Relaxed surfaces of IrAlSi6 (R-3m)

Miller indices refer to the conventional cell with roughly a = 3.9 Å, c = 64.2 Å. A slab's termination, or an adsorbate's site, needn't be the most stable one. Unless it was free, the lattice is the bulk crystal's, which may come from another functional.

A (0001) slab (2 Al, 2 Ir and 12 Si atoms), relaxed in r2SCAN with the first 8 atoms held:
16
Lattice="3.9538 0 0 -1.9769 3.4241 0 0 0 34.3727" pbc="T T F"
Ir 0 2.283 11.24
Al 0 0 11.933
Si 0 2.283 13.742
Si 1.977 1.141 14.644
Si 1.977 1.141 16.993
Si 0 0 17.741
Si 0 0 20.103
Si 0 2.283 20.852
Al 0 0 6.873
Ir 1.977 1.141 7.922
Si 0 2.283 8.756
Si 1.977 1.141 10.286
Si 0 2.283 23.22
Si 1.977 1.141 23.956
Si 1.977 1.141 26.343
Si 0 0 26.905

A (0001) slab (2 Al, 2 Ir and 12 Si atoms), relaxed in r2SCAN:
16
Lattice="3.9538 0 0 -1.9769 3.4241 0 0 0 34.6593" pbc="T T F"
Si 0 0 7.417
Ir 1.977 1.141 8.148
Al 0 2.283 8.805
Si 1.977 1.141 10.601
Si 0 0 11.492
Si 0 0 13.843
Si 0 2.283 14.592
Si 0 2.283 16.955
Si 1.977 1.141 17.705
Si 1.977 1.141 20.067
Si 0 0 20.817
Si 0 0 23.168
Si 0 2.283 24.058
Al 1.977 1.141 25.855
Ir 0 2.283 26.511
Si 0 0 27.242

A (10-14) slab (8 Al, 8 Ir and 48 Si atoms), relaxed in r2SCAN:
64
Lattice="3.9538 0 0 0 22.3329 0 0 0 28.7028" pbc="T T F"
Al 0 2.104 6.886
Ir 1.977 2.012 8.155
Si 1.977 4.469 8.228
Si 0 7.894 8.554
Si 1.977 22.083 8.834
Si 0 5.608 8.9
Si 0 14.544 9.264
Si 1.977 8.781 9.473
Si 0 1.36 9.606
Si 1.977 11.098 9.554
Si 0 12.282 9.938
Ir 0 21.273 10.021
Al 1.977 3.147 10.389
Si 1.977 15.302 10.377
Si 1.977 17.625 10.464
Si 0 18.898 10.646
Al 1.977 20.758 11.322
Si 0 5.022 11.355
Ir 0 2.569 11.741
Si 1.977 8.432 11.841
Si 0 0.201 12.143
Si 1.977 6.117 12.282
Si 0 11.723 12.29
Si 0 9.399 12.738
Si 1.977 15.031 12.727
Si 1.977 1.938 13.069
Si 0 18.322 13.088
Si 1.977 12.712 13.185
Ir 1.977 21.855 13.466
Si 0 16.012 13.61
Al 0 3.742 13.875
Si 1.977 19.437 14.024
Si 1.977 5.695 14.679
Al 0 21.39 14.828
Si 0 9.121 15.093
Ir 1.977 3.278 15.237
Si 1.977 12.42 15.518
Si 1.977 0.862 15.633
Si 0 6.811 15.615
Si 1.977 10.102 15.975
Si 0 15.734 15.965
Si 0 13.41 16.413
Si 1.977 19.015 16.421
Si 0 2.599 16.56
Si 1.977 16.701 16.862
Ir 0 0.231 16.961
Si 0 20.111 17.348
Al 1.977 4.375 17.381
Si 0 6.235 18.057
Si 1.977 7.508 18.238
Si 1.977 9.831 18.326
Al 1.977 21.986 18.313
Ir 0 3.86 18.682
Si 0 12.851 18.765
Si 0 1.439 19.097
Si 1.977 14.035 19.148
Si 1.977 16.352 19.23
Si 0 10.589 19.439
Si 0 19.524 19.803
Si 1.977 3.05 19.868
Si 0 17.239 20.149
Ir 1.977 0.788 20.547
Si 1.977 20.664 20.475
Al 0 0.696 21.817

A (10-11) slab (6 Al, 6 Ir and 36 Si atoms), relaxed in r2SCAN with the first 21 atoms held:
48
Lattice="3.9538 0 0 -1.9769 21.8911 0 0 0 26.2307" pbc="T T F"
Si 0 13.886 11.131
Si 0 11.528 11.254
Si 0 4.428 11.625
Ir 0 1.929 11.755
Si 1.977 21.369 11.883
Si 1.977 17.039 12.109
Si 1.977 14.693 12.232
Si 1.977 7.733 12.595
Si 1.977 5.388 12.718
Si 1.977 1.058 12.944
Ir 0 20.498 13.072
Si 0 17.999 13.202
Si 0 10.899 13.573
Si 0 8.541 13.696
Al 0 2.74 13.999
Al 1.977 19.865 14.248
Si 1.977 14.065 14.551
Si 1.977 11.707 14.674
Si 1.977 4.606 15.044
Ir 1.977 2.107 15.175
Si 0 21.548 15.303
Al 0 1.941 6.847
Ir 1.977 1.751 8.115
Si 1.977 4.193 8.368
Si 0 21.347 8.649
Si 0 5.156 9.263
Si 0 0.949 9.494
Ir 1.977 20.433 9.648
Si 0 7.412 9.704
Si 1.977 17.99 9.926
Si 1.977 10.811 10.188
Si 1.977 8.488 10.323
Al 1.977 2.68 10.444
Al 0 19.377 10.781
Si 0 17.181 15.408
Si 0 5.895 15.599
Si 0 14.8 15.62
Si 0 8.246 16.103
Si 0 1.087 16.277
Si 1.977 18.047 16.421
Ir 1.977 20.593 16.578
Si 1.977 11.533 17.031
Si 1.977 9.027 17.273
Si 0 12.865 17.463
Al 0 20.014 17.901
Si 0 15.171 18.045
Si 1.977 16.491 18.322
Si 1.977 18.877 18.877

A (01-12) slab (6 Al, 6 Ir and 36 Si atoms), relaxed in r2SCAN with the first 20 atoms held:
48
Lattice="3.9538 0 0 0 21.9802 0 0 0 25.7483" pbc="T T F"
Si 1.977 6.813 10.809
Al 0 18.895 10.923
Al 0 1.663 11.419
Si 1.977 13.745 11.533
Si 1.977 16.081 11.777
Si 0 7.439 12.022
Si 1.977 20.394 12.228
Si 0 9.788 12.268
Ir 1.977 0.854 12.482
Si 1.977 3.343 12.742
Si 0 16.859 13.006
Ir 0 19.348 13.266
Si 1.977 10.414 13.481
Si 0 21.789 13.521
Si 1.977 12.763 13.726
Si 0 4.122 13.971
Si 0 6.458 14.215
Al 1.977 18.54 14.329
Al 1.977 1.307 14.825
Si 0 13.389 14.939
Si 0 3.713 7.071
Al 1.977 2.367 7.71
Si 0 5.928 8.085
Si 1.977 7.255 8.536
Si 1.977 9.744 8.655
Ir 0 1.517 8.946
Si 0 21.081 8.99
Si 0 3.949 9.586
Si 1.977 17.537 9.803
Ir 1.977 19.996 9.81
Si 0 10.414 9.887
Si 1.977 0.464 9.988
Si 1.977 4.518 10.746
Si 0 12.639 10.738
Si 1.977 7.563 15.011
Si 0 15.684 15.002
Si 0 19.738 15.761
Ir 0 0.206 15.938
Si 0 2.665 15.945
Si 1.977 9.788 15.862
Si 1.977 16.253 16.162
Ir 1.977 18.685 16.803
Si 1.977 21.101 16.758
Si 0 10.458 17.094
Si 0 12.947 17.213
Si 1.977 14.275 17.663
Al 0 17.835 18.039
Si 1.977 16.489 18.677

A (0 1 -1 14) slab (8 Al, 8 Ir and 48 Si atoms), relaxed in r2SCAN with the first 30 atoms held:
64
Lattice="3.9538 0 0 0 27.0785 0 0 0 24.4327" pbc="T T F"
Si 0 0.064 10.13
Si 0 11.607 10.085
Si 0 23.295 10.145
Si 0 15.579 10.16
Si 0 19.436 10.152
Ir 0 4.159 10.296
Al 1.977 2.926 10.808
Al 0 8.8 10.86
Ir 1.977 7.567 11.373
Si 1.977 11.662 11.539
Si 1.977 15.509 11.523
Si 1.977 19.368 11.516
Si 1.977 23.226 11.508
Si 1.977 0.119 11.584
Si 0 6.14 11.744
Si 0 3.565 12.689
Si 1.977 9.586 12.849
Si 1.977 13.558 12.924
Si 1.977 17.416 12.917
Si 1.977 21.274 12.909
Si 1.977 25.122 12.894
Ir 1.977 2.139 13.06
Al 0 0.905 13.572
Al 1.977 6.779 13.625
Ir 0 5.546 14.137
Si 0 9.641 14.303
Si 0 13.489 14.288
Si 0 17.347 14.28
Si 0 21.205 14.273
Si 0 25.177 14.348
Si 0 7.712 7.247
Ir 1.977 6.395 7.535
Si 1.977 20.807 7.517
Si 1.977 13.376 7.566
Si 1.977 25.926 7.691
Al 1.977 10.956 7.84
Al 0 4.962 7.94
Si 1.977 1.144 8.111
Si 1.977 18.59 8.119
Ir 0 9.644 8.604
Si 0 17.515 8.747
Si 0 13.674 8.81
Si 0 21.316 8.756
Si 0 25.244 8.778
Si 0 2.146 8.896
Si 1.977 8.304 8.961
Si 1.977 5.628 9.821
Si 1.977 4.077 14.612
Si 1.977 1.401 15.471
Si 0 7.559 15.537
Si 0 23.109 15.623
Si 0 11.539 15.655
Si 0 15.468 15.676
Si 0 19.268 15.686
Ir 0 0.061 15.828
Si 1.977 8.561 16.321
Si 1.977 18.194 16.314
Al 0 4.743 16.492
Al 1.977 25.828 16.593
Si 1.977 10.858 16.742
Ir 1.977 3.31 16.898
Si 1.977 15.977 16.916
Si 1.977 23.408 16.867
Si 0 1.993 17.185

A (1 1 -2 21) slab (14 Al, 14 Ir and 84 Si atoms), relaxed in r2SCAN:
112
Lattice="6.8481 0 0 -1.1414 25.873 0 0 0 25.2248" pbc="T T F"
Si 3.775 5.41 6.832
Si 4.843 9.015 7.249
Al 2.391 3.405 7.266
Ir 0.183 2.495 7.638
Al 5.956 6.817 7.598
Si 2.496 16.067 7.597
Ir 1.529 5.98 7.716
Si 0.936 21.046 7.7
Si 4.785 3.208 7.81
Si 5.767 13.743 7.774
Si 3.525 13.99 8.135
Si 2.328 24.932 8.089
Si 0.678 23.353 8.248
Si -0.176 9.813 8.297
Si 4.27 17.168 8.484
Si 3.053 21.036 8.503
Al 5.694 0.755 8.741
Si 1.413 8.162 8.794
Ir 3.354 1.458 8.865
Si 0.139 4.493 8.87
Si -0.048 12.033 9.106
Ir 4.723 5.214 9.186
Si 5.858 15.643 9.172
Si 3.524 23.169 9.234
Si 3.631 8.993 9.311
Si 4.505 19.361 9.295
Si 2.219 12.66 9.52
Si 1.224 16.325 9.601
Si -0.055 20.059 9.621
Si 1.155 2.003 9.712
Si 5.759 23.856 9.713
Al 2.458 5.822 9.885
Al 1.215 25.452 10.335
Si 3.548 3.348 10.41
Si 4.71 7.262 10.556
Si 3.473 10.972 10.618
Ir 0.008 0.174 10.803
Si 1.118 18.358 10.82
Si 2.306 14.652 10.858
Si 0.002 22.015 10.932
Ir 1.242 4.023 11.011
Si 0.118 7.996 10.984
Si 4.513 0.929 11.231
Si 5.703 11.646 11.155
Si 4.561 15.372 11.207
Al 5.739 4.613 11.303
Si 3.353 18.999 11.355
Si 2.283 22.796 11.384
Al 4.529 24.393 12.113
Si 0.05 2.191 12.196
Si 1.21 6.202 12.228
Si 0.048 9.95 12.337
Si 5.718 13.667 12.366
Ir 4.609 2.914 12.646
Si 3.508 6.93 12.647
Si 4.531 17.317 12.555
Si 3.34 20.994 12.577
Ir 2.239 25.01 12.579
Si 2.318 10.607 12.67
Si 1.13 14.257 12.859
Si -0.048 17.974 12.888
Si 5.638 21.722 12.996
Si -0.05 25.733 13.029
Al 2.319 3.531 13.112
Si 4.565 5.128 13.841
Si 3.495 8.925 13.87
Al 1.109 23.311 13.922
Si 3.477 1.122 13.994
Si 2.287 12.552 14.017
Si 1.145 16.278 14.07
Si -0.118 19.928 14.241
Ir 5.607 23.901 14.214
Si -0.002 5.909 14.293
Ir 1.133 1.877 14.422
Si 5.73 9.566 14.404
Si 4.542 13.272 14.367
Si 3.376 16.952 14.607
Si 2.138 20.662 14.669
Si 3.3 24.576 14.815
Al 5.633 2.472 14.89
Al 4.39 22.102 15.34
Si 6.835 0.048 15.512
Si 1.089 4.068 15.512
Si 0.055 7.865 15.604
Si 5.624 11.599 15.623
Si 4.629 15.264 15.705
Si 2.344 8.563 15.93
Si 3.217 18.931 15.914
Si 3.324 4.755 15.991
Ir 2.125 22.71 16.039
Si 0.99 12.281 16.053
Si 0.048 15.89 16.119
Ir 4.636 0.593 16.36
Si 5.435 19.762 16.431
Si -0.139 23.431 16.355
Al 2.296 1.296 16.484
Si 3.795 6.888 16.722
Si 2.578 10.756 16.741
Si 0.176 18.111 16.928
Si 6.17 4.571 16.977
Si 4.52 2.992 17.136
Si 3.323 13.934 17.09
Si 2.063 24.716 17.415
Si 5.913 6.878 17.525
Si 1.081 14.181 17.45
Ir 5.319 21.944 17.509
Si 4.352 11.857 17.628
Al 0.892 21.107 17.626
Ir -0.183 25.429 17.587
Si 2.005 18.909 17.976
Al 4.457 24.519 17.959
Si 3.074 22.514 18.393

A (01-18) slab (8 Al, 8 Ir and 48 Si atoms), relaxed in r2SCAN with the first 26 atoms held:
64
Lattice="3.9538 0 0 0 23.6915 0 0 0 26.9557" pbc="T T F"
Si 1.977 0.503 11.227
Al 0 15.337 11.238
Si 1.977 18.278 11.23
Si 0 4.504 11.661
Ir 0 10.692 11.772
Ir 1.977 14.257 12.024
Si 1.977 20.445 12.135
Si 0 0.754 12.569
Si 0 6.671 12.566
Al 1.977 9.612 12.558
Si 0 12.957 12.718
Si 1.977 16.566 12.988
Si 0 2.933 13.479
Si 0 20.696 13.477
Si 1.977 7.064 13.967
Si 0 10.673 14.238
Al 1.977 14.017 14.398
Si 0 16.958 14.389
Si 0 22.875 14.387
Si 1.977 3.184 14.821
Ir 1.977 9.372 14.932
Ir 0 12.937 15.184
Si 0 19.125 15.294
Si 1.977 5.351 15.726
Al 0 8.293 15.718
Si 1.977 23.126 15.729
Si 1.977 9.873 7.84
Si 0 19.089 7.809
Al 1.977 17.356 8.025
Si 0 2.298 8.124
Si 0 13.492 8.102
Si 0 4.591 8.197
Si 1.977 5.785 8.61
Ir 1.977 12.234 8.62
Ir 0 15.76 8.838
Al 0 10.8 9.248
Si 0 20.995 9.225
Si 1.977 8.059 9.419
Si 1.977 2.119 9.45
Si 1.977 14.518 9.49
Si 0 17.982 9.965
Si 1.977 21.891 10.273
Si 1.977 4.232 10.45
Si 0 8.361 10.856
Si 1.977 12.028 11.007
Si 1.977 11.601 15.949
Si 0 15.268 16.099
Si 1.977 19.397 16.505
Si 1.977 1.738 16.683
Si 0 5.647 16.991
Si 1.977 9.111 17.466
Si 1.977 15.57 17.536
Si 1.977 21.51 17.506
Si 0 2.634 17.731
Al 0 12.829 17.708
Ir 0 7.869 18.118
Ir 1.977 11.395 18.336
Si 1.977 17.844 18.345
Si 0 19.038 18.759
Si 0 21.332 18.832
Al 1.977 6.273 18.93
Si 0 10.137 18.853
Si 0 4.541 19.147
Si 1.977 13.756 19.116

A (11-20) slab (12 Al, 12 Ir and 72 Si atoms), relaxed in r2SCAN:
96
Lattice="6.8481 0 0 2.2827 21.8613 0 0 0 24.2045" pbc="T T F"
Si 4.465 0.73 7.145
Ir 2.204 1.628 7.118
Al 6.83 3.168 7.078
Al 2.301 18.693 7.078
Ir 6.926 20.233 7.118
Si 4.666 21.132 7.145
Si 2.533 4.058 7.315
Si 4.85 4.91 7.313
Si 4.68 7.269 7.258
Si 4.451 14.592 7.258
Si 4.281 16.952 7.313
Si 6.598 17.803 7.315
Si 6.921 10.536 7.562
Si 2.21 11.325 7.562
Si 6.637 8.293 7.845
Si 2.494 13.568 7.845
Ir 5.795 1.687 8.907
Ir 3.336 20.174 8.907
Si 1.198 0.743 9.057
Al 3.444 2.408 9.051
Al 5.687 19.453 9.051
Si 7.933 21.119 9.057
Si 1.326 5.008 9.153
Si 1.354 7.331 9.232
Si 3.591 8.092 9.187
Si 5.54 13.769 9.187
Si 7.777 14.53 9.232
Si 7.805 16.853 9.153
Si 3.501 10.442 9.255
Si 5.63 11.42 9.255
Si 5.884 4.167 9.374
Si 3.247 17.695 9.374
Si 4.637 0.804 11.039
Al 6.848 2.323 11.049
Al 2.283 19.539 11.049
Si 4.493 21.058 11.039
Ir 2.323 1.615 11.094
Si 2.426 4.087 11.105
Si 6.932 8.183 11.107
Si 6.858 10.562 11.119
Si 2.273 11.299 11.119
Si 2.199 13.679 11.107
Si 6.705 17.775 11.105
Ir 6.807 20.247 11.094
Si 4.675 5.04 11.236
Si 4.685 7.391 11.168
Si 4.446 14.471 11.168
Si 4.456 16.821 11.236
Si 1.251 5.04 12.968
Si 1.261 7.391 13.037
Si 7.87 14.471 13.037
Si 7.88 16.821 12.968
Ir 5.748 1.615 13.11
Si 5.85 4.087 13.1
Si 3.507 8.183 13.097
Si 3.433 10.562 13.086
Si 5.697 11.299 13.086
Si 5.623 13.679 13.097
Si 3.281 17.775 13.1
Ir 3.383 20.247 13.11
Si 1.213 0.804 13.165
Al 3.424 2.323 13.155
Al 5.707 19.539 13.155
Si 7.918 21.058 13.165
Si 2.46 4.167 14.83
Si 6.671 17.695 14.83
Si 6.925 10.442 14.95
Si 2.206 11.42 14.95
Si 4.778 7.331 14.972
Si 7.015 8.092 15.018
Si 2.116 13.769 15.018
Si 4.353 14.53 14.972
Si 4.622 0.743 15.147
Si 4.75 5.008 15.052
Si 4.381 16.853 15.052
Si 4.509 21.119 15.147
Al 6.868 2.408 15.154
Al 2.263 19.453 15.154
Ir 2.371 1.687 15.298
Ir 6.76 20.174 15.298
Si 3.213 8.293 16.359
Si 5.918 13.568 16.359
Si 3.497 10.536 16.642
Si 5.634 11.325 16.642
Si 5.957 4.058 16.89
Si 1.425 4.91 16.891
Si 1.256 7.269 16.946
Si 7.875 14.592 16.946
Si 7.705 16.952 16.891
Si 3.174 17.803 16.89
Si 1.041 0.73 17.06
Ir 5.629 1.628 17.087
Al 3.406 3.168 17.126
Al 5.725 18.693 17.126
Ir 3.502 20.233 17.087
Si 8.09 21.132 17.06

A (01-15) slab (16 Al, 16 Ir and 96 Si atoms), relaxed in r2SCAN with the first 48 atoms held:
128
Lattice="7.9076 0 0 1.9769 22.5939 0 0 0 27.5722" pbc="T T F"
Si 1.977 4.033 11.433
Si 5.931 4.033 11.433
Si 3.954 18.11 11.568
Si 7.908 18.11 11.568
Si 1.977 14.499 11.805
Si 5.931 14.499 11.805
Si 3.954 10.341 11.899
Si 7.908 10.341 11.899
Ir 3.954 20.484 12.188
Ir 7.908 20.484 12.188
Ir 1.977 16.92 12.437
Ir 5.931 16.92 12.437
Si 3.954 4.47 12.726
Si 7.908 4.47 12.726
Si 1.977 0.311 12.82
Si 5.931 0.311 12.82
Si 1.977 19.294 13.057
Si 5.931 19.294 13.057
Si 1.977 10.777 13.193
Si 5.931 10.777 13.193
Si 3.954 6.754 13.322
Si 7.908 6.754 13.322
Al 3.954 15.96 13.366
Al 7.908 15.96 13.366
Si 1.977 13.049 13.786
Si 5.931 13.049 13.786
Si 3.954 0.896 14.152
Si 7.908 0.896 14.152
Si 1.977 7.191 14.616
Si 5.931 7.191 14.616
Al 3.954 20.579 14.572
Al 7.908 20.579 14.572
Si 3.954 3.169 14.746
Si 7.908 3.169 14.746
Si 1.977 17.245 14.881
Si 5.931 17.245 14.881
Si 3.954 13.634 15.118
Si 7.908 13.634 15.118
Si 1.977 9.476 15.212
Si 5.931 9.476 15.212
Ir 1.977 19.62 15.501
Ir 5.931 19.62 15.501
Ir 3.954 16.055 15.75
Ir 7.908 16.055 15.75
Si 1.977 3.605 16.039
Si 5.931 3.605 16.039
Si 1.977 22.041 16.133
Si 5.931 22.041 16.133
Si 3.957 1.911 7.209
Si 7.915 1.46 7.299
Al 2.159 0.206 7.671
Al 5.762 0.212 7.676
Si 2.735 8.877 8.294
Si 5.978 14.437 8.432
Si 1.991 19.403 8.367
Si 3.941 3.833 8.532
Si 5.946 19.206 8.476
Si 7.913 3.589 8.594
Si 5.869 11.274 8.648
Si 4.031 15.709 8.643
Si 7.89 15.724 8.627
Ir 1.984 21.872 8.721
Si 5.04 9.124 8.767
Ir 5.938 21.528 8.803
Si 2.044 10.855 9.132
Ir 3.911 18.138 9.108
Ir 7.982 18.144 9.112
Si 1.951 4.923 9.293
Si 5.947 4.9 9.281
Si 3.954 1.401 9.648
Si 3.906 20.523 9.634
Si 7.97 20.53 9.632
Si 7.909 1.478 9.833
Si 1.996 7.343 9.938
Si 5.936 7.314 9.946
Si 7.86 11.641 9.911
Al 5.95 16.864 9.928
Si 3.994 11.798 9.972
Al 1.995 16.803 9.962
Si 7.872 13.986 10.438
Si 3.964 14.082 10.497
Si 2.025 1.784 11.005
Si 5.883 1.783 11.004
Si 7.914 7.973 11.224
Al 1.979 21.525 11.179
Al 5.932 21.457 11.212
Si 3.945 7.95 11.269
Si 3.958 9.956 16.368
Si 7.904 9.951 16.373
Si 7.905 18.391 16.45
Si 3.957 18.392 16.45
Si 1.967 5.971 16.705
Si 5.94 5.989 16.656
Al 1.977 15.041 16.708
Al 5.931 15.029 16.784
Si 4 12.18 16.939
Si 7.866 12.177 16.938
Si 7.91 22.439 17.488
Si 3.949 22.541 17.512
Si 3.946 6.677 17.945
Si 5.861 2.139 18.003
Si 2.013 2.309 18.037
Si 7.884 6.615 17.965
Al 1.97 19.747 18.019
Al 5.941 19.785 18.021
Si 1.979 12.525 18.132
Si 5.934 12.528 18.335
Si 3.974 16.082 18.291
Si 7.89 16.069 18.297
Si 7.921 9.029 18.526
Si 3.955 9.067 18.535
Si 7.817 3.115 18.774
Ir 3.97 18.447 18.86
Ir 7.894 18.425 18.864
Si 5.949 10.214 19.107
Ir 1.984 14.878 19.112
Si 4.851 4.911 19.15
Ir 5.928 14.814 19.238
Si 3.996 2.816 19.281
Si 1.971 10.291 19.277
Si 3.935 20.883 19.264
Si 7.929 20.861 19.29
Si 1.981 17.245 19.503
Si 7.16 5.098 19.631
Si 5.928 17.208 19.572
Al 7.916 13.882 20.238
Al 3.949 13.874 20.25
Si 1.974 12.342 20.655

A (01-15) slab (16 Al, 16 Ir and 96 Si atoms), relaxed in r2SCAN with the first 48 atoms held:
128
Lattice="7.9076 0 0 1.9769 22.5939 0 0 0 27.2059" pbc="T T F"
Si 1.977 18.975 11.202
Si 5.931 18.975 11.202
Si 3.954 15.364 11.439
Si 7.908 15.364 11.439
Si 1.977 11.205 11.533
Si 5.931 11.205 11.533
Ir 1.977 21.349 11.822
Ir 5.931 21.349 11.822
Ir 3.954 17.784 12.071
Ir 7.908 17.784 12.071
Si 1.977 5.334 12.36
Si 5.931 5.334 12.36
Si 3.954 1.176 12.454
Si 7.908 1.176 12.454
Si 3.954 20.159 12.691
Si 7.908 20.159 12.691
Si 3.954 11.642 12.827
Si 7.908 11.642 12.827
Si 1.977 7.619 12.956
Si 5.931 7.619 12.956
Al 1.977 16.825 13
Al 5.931 16.825 13
Si 3.954 13.914 13.42
Si 7.908 13.914 13.42
Si 1.977 1.761 13.786
Si 5.931 1.761 13.786
Si 3.954 8.056 14.25
Si 7.908 8.056 14.25
Al 1.977 21.444 14.206
Al 5.931 21.444 14.206
Si 1.977 4.033 14.379
Si 5.931 4.033 14.379
Si 3.954 18.11 14.515
Si 7.908 18.11 14.515
Si 3.954 10.341 14.846
Si 7.908 10.341 14.846
Si 1.977 14.499 14.752
Si 5.931 14.499 14.752
Ir 3.954 20.484 15.135
Ir 7.908 20.484 15.135
Ir 1.977 16.92 15.384
Ir 5.931 16.92 15.384
Si 3.954 4.47 15.673
Si 7.908 4.47 15.673
Si 1.977 0.311 15.767
Si 5.931 0.311 15.767
Si 1.977 19.294 16.004
Si 5.931 19.294 16.004
Si 1.979 2.323 6.949
Si 5.934 2.79 6.881
Al 4.143 1.046 7.313
Al 7.722 1.043 7.319
Si 3.213 9.711 7.931
Si 7.903 20.033 7.94
Si 3.954 20.302 7.937
Si 5.926 4.711 8.209
Ir 1.98 0.133 8.33
Si 1.994 4.444 8.29
Si 7.947 11.978 8.284
Si 6.617 16.479 8.264
Si 9.2 16.499 8.255
Si 0.905 9.891 8.41
Ir 7.905 22.335 8.429
Ir 2.075 18.939 8.653
Ir 5.826 18.925 8.657
Si 3.863 11.692 8.806
Si 7.939 5.716 9.028
Si 3.935 5.756 9.034
Si 5.931 2.214 9.292
Si 2.024 21.313 9.26
Si 5.884 21.305 9.262
Si 1.98 2.32 9.491
Si 5.974 12.494 9.536
Si 7.919 8.122 9.618
Si 3.908 8.186 9.597
Si 1.897 12.661 9.568
Al 3.946 17.672 9.628
Al 7.906 18.026 9.684
Si 5.987 14.856 10.04
Si 1.924 14.951 10.068
Si 7.851 2.634 10.648
Si 4.014 2.64 10.651
Al 3.954 22.347 10.773
Al 7.907 22.303 10.826
Si 1.983 8.825 10.92
Si 5.917 8.82 10.857
Si 3.959 4.87 11.195
Si 7.903 4.86 11.201
Si 1.983 10.811 16.007
Si 5.925 10.808 16.008
Si 3.941 6.854 16.35
Si 7.9 6.852 16.288
Al 7.907 15.923 16.434
Al 3.954 15.966 16.38
Si 2.035 13.039 16.557
Si 5.874 13.037 16.555
Si 7.963 0.725 17.137
Si 3.885 0.821 17.169
Al 3.954 20.245 17.522
Si 7.844 3.014 17.636
Si 1.922 7.49 17.604
Si 5.933 7.551 17.598
Al 7.917 20.599 17.579
Si 3.975 3.181 17.67
Si 7.907 13.355 17.716
Si 3.955 13.46 17.912
Si 1.931 16.954 17.948
Si 5.978 16.964 17.944
Si 1.955 9.922 18.166
Si 5.962 9.958 18.183
Si 1.882 4.005 18.41
Ir 6.033 19.345 18.549
Ir 1.88 19.328 18.553
Si 6.824 5.778 18.799
Ir 3.958 15.933 18.777
Si 5.969 3.683 18.906
Si 7.924 11.23 18.919
Ir 7.905 15.543 18.877
Si 5.244 21.791 18.946
Si 3.947 10.969 18.99
Si 2.654 21.768 18.953
Si 1.222 5.98 19.283
Si 7.907 17.969 19.268
Si 3.959 18.237 19.265
Al 2.162 14.634 19.886
Al 5.744 14.625 19.892
Si 3.95 12.886 20.325
Si 7.909 13.352 20.257

A (10-17) slab (16 Al, 16 Ir and 96 Si atoms), relaxed in r2SCAN:
128
Lattice="7.9076 0 0 -1.9769 23.2755 0 0 0 26.6346" pbc="T T F"
Si 3.239 20.958 7.148
Si 0.822 20.966 7.171
Al 4.01 0.026 7.524
Al 5.982 20.994 7.603
Si 3.995 5.342 7.884
Si 3.963 12.138 7.933
Ir -0.326 18.976 7.893
Ir 4.386 18.968 7.891
Si 0.028 12.146 8.032
Si 5.905 1.923 8.228
Si 2.056 1.927 8.343
Al 2.031 19.017 8.577
Si 0.024 5.398 8.663
Si 2.002 8.733 8.715
Si 5.946 8.744 8.745
Si 5.958 15.391 8.724
Si 2.008 15.465 8.706
Ir -0.063 22.673 8.699
Ir 4.14 22.662 8.677
Si 0.014 3.088 8.802
Si 0.012 16.73 8.79
Si 4.005 16.74 8.82
Si 3.999 3.209 8.94
Si 2.126 6.421 8.934
Si 2.015 13.129 8.923
Si 5.93 13.066 8.925
Si 5.836 6.424 8.98
Si 0.025 9.969 8.962
Si 3.968 9.993 8.962
Al 5.984 18.38 9.589
Si 4.064 20.47 9.735
Si -0.021 20.472 9.752
Si 2.03 22.385 10.127
Si 5.97 22.406 10.315
Al 5.978 1.027 10.593
Al 1.988 0.995 10.687
Ir 2.037 20.092 10.952
Si -0.006 3.11 11.332
Si 1.998 6.575 11.336
Si 1.985 13.275 11.304
Si 5.942 13.256 11.301
Si 0.007 16.579 11.257
Si 3.978 16.584 11.28
Ir 5.957 20.147 11.268
Si 4.01 3.093 11.374
Si 5.944 6.559 11.386
Si 0.012 9.898 11.364
Si 3.963 9.906 11.362
Si 1.99 17.819 11.949
Si 2.004 4.317 12.025
Ir 4.022 0.677 12.057
Si 0.018 7.655 12.122
Si 3.966 7.67 12.129
Si 1.986 11.03 12.096
Si 5.941 11.016 12.101
Si 0.001 14.357 12.067
Si 3.97 14.355 12.066
Si 5.948 17.804 12.146
Ir -0.016 0.765 12.161
Si 5.954 4.325 12.169
Al 0.138 19.817 12.478
Al 3.908 19.89 12.559
Si 1.998 21.714 12.934
Si 5.897 21.797 13.116
Si 2.023 0.28 13.444
Si 5.921 0.363 13.626
Al 4.012 2.187 14.001
Al -0.126 2.26 14.082
Si 1.971 4.273 14.414
Si -0.006 14.422 14.438
Si 3.954 14.407 14.431
Si 1.966 17.752 14.391
Ir 0.028 21.312 14.399
Si 0.012 7.72 14.494
Si 3.95 7.722 14.495
Si 5.934 11.047 14.464
Si 1.979 11.061 14.459
Si 5.915 17.76 14.535
Ir 3.898 21.4 14.504
Si 5.93 4.258 14.611
Si 0 12.179 15.196
Si 3.957 12.172 15.198
Si 1.976 15.518 15.174
Si 5.922 15.502 15.225
Si 0.018 18.968 15.228
Si 3.91 18.984 15.186
Ir 1.962 1.931 15.292
Si 0.005 5.498 15.303
Si 3.942 5.493 15.28
Si 1.978 8.821 15.259
Si 5.935 8.802 15.256
Ir 5.883 1.985 15.608
Al 5.932 21.082 15.873
Al 1.941 21.05 15.968
Si -0.027 22.947 16.245
Si 3.913 22.968 16.434
Si 0.033 1.605 16.808
Si 3.856 1.607 16.826
Al 1.935 3.697 16.971
Si 5.904 8.948 17.637
Si 1.989 9.011 17.636
Si -0.013 12.108 17.598
Si 3.951 12.084 17.598
Si 2.083 15.653 17.58
Si 5.794 15.656 17.627
Si 3.921 18.868 17.62
Si 3.914 5.337 17.74
Si 0 5.347 17.77
Si 1.961 6.686 17.836
Si 1.973 13.333 17.815
Si 5.917 13.344 17.845
Si -0.002 18.989 17.758
Si 5.912 6.612 17.854
Si -0.012 16.679 17.897
Ir -1.902 22.68 17.862
Ir 1.803 22.691 17.884
Al 5.889 3.06 17.984
Si 5.864 20.15 18.217
Si 2.015 20.154 18.332
Si -0.016 9.931 18.528
Si 3.957 9.94 18.627
Ir 0.338 3.101 18.667
Ir 3.534 3.109 18.67
Si 3.925 16.735 18.676
Al 1.937 1.083 18.957
Al 3.909 22.051 19.036
Si 4.681 1.119 19.412
Si 7.098 1.111 19.389
